Relaxed crystal structures

TbPO4 (P21/c), relaxed in r2SCAN:
{"group": "P2_1/c", "cell": {"a": 6.286, "b": 6.795, "c": 7.928, "beta": 126.08}, "sites": [["Tb", "4e", 0.1871, 0.1533, 0.282], ["P", "4e", 0.3112, 0.6607, 0.1982], ["O", "4e", 0.1196, 0.6626, 0.6154], ["O", "4e", 0.1826, 0.5015, 0.2487], ["O", "4e", 0.3441, 0.6002, 0.0279], ["O", "4e", 0.4055, 0.2092, 0.1187]]}

BaTb2O4 (Pnma), relaxed in r2SCAN:
{"group": "Pnma", "cell": {"a": 10.441, "b": 3.476, "c": 12.166}, "sites": [["Ba", "4c", 0.7526, 0.25, 0.6487], ["Tb", "4c", 0.4225, 0.25, 0.1096], ["Tb", "4c", 0.425, 0.25, 0.6111], ["O", "4c", 0.21, 0.25, 0.1609], ["O", "4c", 0.1169, 0.25, 0.4817], ["O", "4c", 0.518, 0.25, 0.7827], ["O", "4c", 0.4295, 0.25, 0.4252]]}

BaTbMn2O5 (P4/mmm), relaxed in r2SCAN:
{"group": "P4/mmm", "cell": {"a": 3.929, "c": 7.507}, "sites": [["Ba", "1a", 0, 0, 0], ["Tb", "1b", 0, 0, 0.5], ["Mn", "2h", 0.5, 0.5, 0.2687], ["O", "1c", 0.5, 0.5, 0], ["O", "4i", 0, 0.5, 0.3113]]}

BaTbFe2O5 (Pmma), relaxed in r2SCAN:
{"group": "Pmma", "cell": {"a": 7.823, "b": 3.911, "c": 7.524}, "sites": [["Ba", "2a", 0, 0, 0], ["Tb", "2c", 0, 0, 0.5], ["Fe", "2f", 0.25, 0.5, 0.2672], ["Fe", "2f", 0.75, 0.5, 0.2774], ["O", "2f", 0.25, 0.5, 0.0069], ["O", "2e", 0.75, 0, 0.3104], ["O", "2e", 0.25, 0, 0.3117], ["O", "4j", 0.0009, 0.5, 0.3112]]}

NdTbO3 (P3m1), relaxed in r2SCAN:
{"group": "P3m1", "cell": {"a": 3.769, "c": 5.94}, "sites": [["Nd", "1b", "1/3", "2/3", 0.247], ["Tb", "1c", "2/3", "1/3", 0.7508], ["O", "1b", "1/3", "2/3", 0.6627], ["O", "1c", "2/3", "1/3", 0.3707], ["O", "1a", 0, 0, 0.0038]]}

BaTb2NiO5 (Immm), relaxed in r2SCAN:
{"group": "Immm", "cell": {"a": 3.768, "b": 5.776, "c": 11.359}, "sites": [["Ba", "2c", 0.5, 0.5, 0], ["Tb", "4j", 0.5, 0, 0.2024], ["Ni", "2a", 0, 0, 0], ["O", "8l", 0, 0.2397, 0.1483], ["O", "2b", 0.5, 0, 0]]}

BaTb2MgO5 (Immm), relaxed in r2SCAN:
{"group": "Immm", "cell": {"a": 3.773, "b": 5.798, "c": 11.413}, "sites": [["Ba", "2c", 0.5, 0.5, 0], ["Tb", "4j", 0.5, 0, 0.2047], ["Mg", "2a", 0, 0, 0], ["O", "8l", 0, 0.2394, 0.1482], ["O", "2b", 0.5, 0, 0]]}

BaTb2CoO5 (Immm), relaxed in r2SCAN:
{"group": "Immm", "cell": {"a": 3.737, "b": 5.799, "c": 11.528}, "sites": [["Ba", "2c", 0.5, 0.5, 0], ["Tb", "4j", 0.5, 0, 0.2031], ["Co", "2a", 0, 0, 0], ["O", "8l", 0, 0.2413, 0.1499], ["O", "2b", 0.5, 0, 0]]}

SrTb2MgO5 (Immm), relaxed in r2SCAN:
{"group": "Immm", "cell": {"a": 3.725, "b": 5.703, "c": 11.359}, "sites": [["Sr", "2c", 0.5, 0.5, 0], ["Tb", "4j", 0.5, 0, 0.2038], ["Mg", "2a", 0, 0, 0], ["O", "8l", 0, 0.2445, 0.1452], ["O", "2b", 0.5, 0, 0]]}

BaTb2MgO5 (Pnma), relaxed in r2SCAN:
{"group": "Pnma", "cell": {"a": 12.357, "b": 5.717, "c": 7.111}, "sites": [["Ba", "4c", 0.9002, 0.25, 0.9227], ["Tb", "4c", 0.2931, 0.25, 0.1221], ["Tb", "4c", 0.0734, 0.25, 0.3962], ["Mg", "4c", 0.6518, 0.25, 0.6905], ["O", "8d", 0.433, 0.9935, 0.1667], ["O", "8d", 0.2265, 0.5046, 0.3559], ["O", "4c", 0.1004, 0.25, 0.071]]}

BaTb2MgO5 (I4/mcm), relaxed in r2SCAN:
{"group": "I4/mcm", "cell": {"a": 6.57, "c": 11.439}, "sites": [["Ba", "4a", 0, 0, 0.25], ["Tb", "8h", 0.1747, 0.6747, 0], ["Mg", "4b", 0, 0.5, 0.25], ["O", "4c", 0, 0, 0], ["O", "16l", 0.355, 0.855, 0.1291]]}
